Relaxed surfaces of W2B (I4/mcm)

Miller indices refer to the conventional cell with roughly a = 5.6 Å, c = 4.7 Å. A slab's termination, or an adsorbate's site, needn't be the most stable one. Unless it was free, the lattice is the bulk crystal's, which may come from another functional.

A (001) slab with B2 beyond the crystal's formula (10 B and 16 W atoms), relaxed in r2SCAN:
26
Lattice="5.5585 0 0 0 5.5585 0 0 0 24.2525" pbc="T T F"
B 0 0 7.851
B 2.779 2.779 7.851
W 3.736 0.957 8.574
W 0.957 1.822 8.574
W 4.601 3.736 8.574
W 1.822 4.601 8.574
B 0 0 9.777
B 2.779 2.779 9.777
W 1.821 0.958 10.93
W 4.601 1.821 10.93
W 0.958 3.737 10.93
W 3.737 4.601 10.93
B 0 0 12.126
B 2.779 2.779 12.126
W 3.737 0.958 13.323
W 0.958 1.821 13.323
W 4.601 3.737 13.323
W 1.821 4.601 13.323
B 0 0 14.476
B 2.779 2.779 14.476
W 1.822 0.957 15.678
W 4.601 1.822 15.678
W 0.957 3.736 15.678
W 3.736 4.601 15.678
B 0 0 16.401
B 2.779 2.779 16.401

A (001) slab with B2 beyond the crystal's formula (22 B and 40 W atoms), relaxed in r2SCAN:
62
Lattice="5.5585 0 0 0 11.1171 0 0 0 26.6306" pbc="T T F"
B 2.779 2.779 7.844
B 5.551 5.613 7.846
B 0.007 11.063 7.846
W 1.822 0.955 8.549
W 3.736 4.604 8.549
W 4.614 1.808 8.555
W 0.945 3.75 8.555
W 1.814 6.545 8.619
W 4.528 7.411 8.609
W 1.03 9.265 8.609
W 3.744 10.131 8.619
B 5.549 5.579 9.726
B 0.01 11.096 9.726
B 2.779 2.779 9.763
B 2.779 8.338 9.875
W 3.753 0.952 10.915
W 0.954 1.813 10.917
W 4.605 3.746 10.917
W 1.806 4.607 10.915
W 3.747 6.49 10.941
W 0.926 7.361 10.941
W 4.633 9.315 10.941
W 1.812 10.186 10.941
B 2.779 8.338 12.042
B 2.779 2.779 12.116
B 0.004 0.004 12.236
B 5.554 5.555 12.236
W 1.859 0.952 13.315
W 4.609 1.846 13.315
W 0.949 3.712 13.315
W 3.7 4.607 13.315
W 1.847 6.524 13.315
W 4.586 7.419 13.315
W 0.973 9.257 13.315
W 3.712 10.151 13.315
B 0.004 0.004 14.395
B 5.554 5.555 14.395
B 2.779 2.779 14.514
B 2.779 8.338 14.588
W 3.753 0.952 15.716
W 0.954 1.813 15.714
W 4.605 3.746 15.714
W 1.806 4.607 15.716
W 3.747 6.49 15.69
W 0.926 7.361 15.689
W 4.633 9.315 15.689
W 1.812 10.186 15.69
B 2.779 8.338 16.755
B 2.779 2.779 16.867
B 5.549 5.579 16.905
B 0.01 11.096 16.905
W 1.814 6.545 18.012
W 4.528 7.411 18.021
W 1.03 9.265 18.021
W 3.744 10.131 18.012
W 1.822 0.955 18.082
W 4.614 1.808 18.075
W 0.945 3.75 18.075
W 3.736 4.604 18.082
B 2.779 2.779 18.787
B 5.551 5.613 18.784
B 0.007 11.063 18.784

A (001) slab (20 B and 40 W atoms), relaxed in r2SCAN:
60
Lattice="5.5585 0 0 0 11.1171 0 0 0 26.6306" pbc="T T F"
B 2.789 2.845 7.843
B 0.011 11.099 7.833
W 1.837 0.977 8.538
W 4.614 1.825 8.541
W 0.958 3.787 8.614
W 3.793 4.649 8.593
W 0.971 9.301 8.591
W 3.743 10.159 8.605
W 1.713 6.459 8.663
W 4.625 7.325 8.657
B 2.795 8.29 9.601
B 2.792 2.815 9.714
B 0.01 11.103 9.756
B 5.545 5.561 9.874
W 3.721 0.965 10.889
W 0.969 1.834 10.9
W 4.587 3.718 10.945
W 0.985 7.413 10.95
W 4.587 9.265 10.91
W 1.843 10.139 10.911
W 1.851 4.587 10.952
W 3.699 6.536 10.958
B 0.005 0 12.046
B 5.556 5.56 12.052
B 2.776 2.773 12.238
B 2.782 8.344 12.237
W 1.819 0.917 13.295
W 4.639 1.812 13.293
W 0.92 3.746 13.338
W 3.74 4.642 13.336
W 1.807 6.479 13.338
W 4.637 7.37 13.33
W 0.921 9.305 13.301
W 3.751 10.196 13.293
B 2.783 2.785 14.393
B 2.776 8.332 14.394
B 5.554 5.558 14.585
B 0.003 11.116 14.579
W 3.708 0.971 15.678
W 0.972 1.84 15.685
W 4.59 3.724 15.731
W 1.837 4.593 15.742
W 3.715 6.537 15.72
W 0.971 7.411 15.72
W 4.574 9.262 15.681
W 1.86 10.14 15.673
B 0.014 11.114 16.756
B 2.766 2.743 16.916
B 5.549 5.573 16.875
B 2.764 8.385 17.03
W 1.765 0.909 18.037
W 4.6 1.772 18.017
W 1.816 6.516 18.026
W 4.588 7.375 18.04
W 0.934 9.351 17.974
W 3.846 10.217 17.967
W 0.945 3.733 18.09
W 3.721 4.582 18.092
B 2.769 2.714 18.788
B 5.547 5.577 18.798
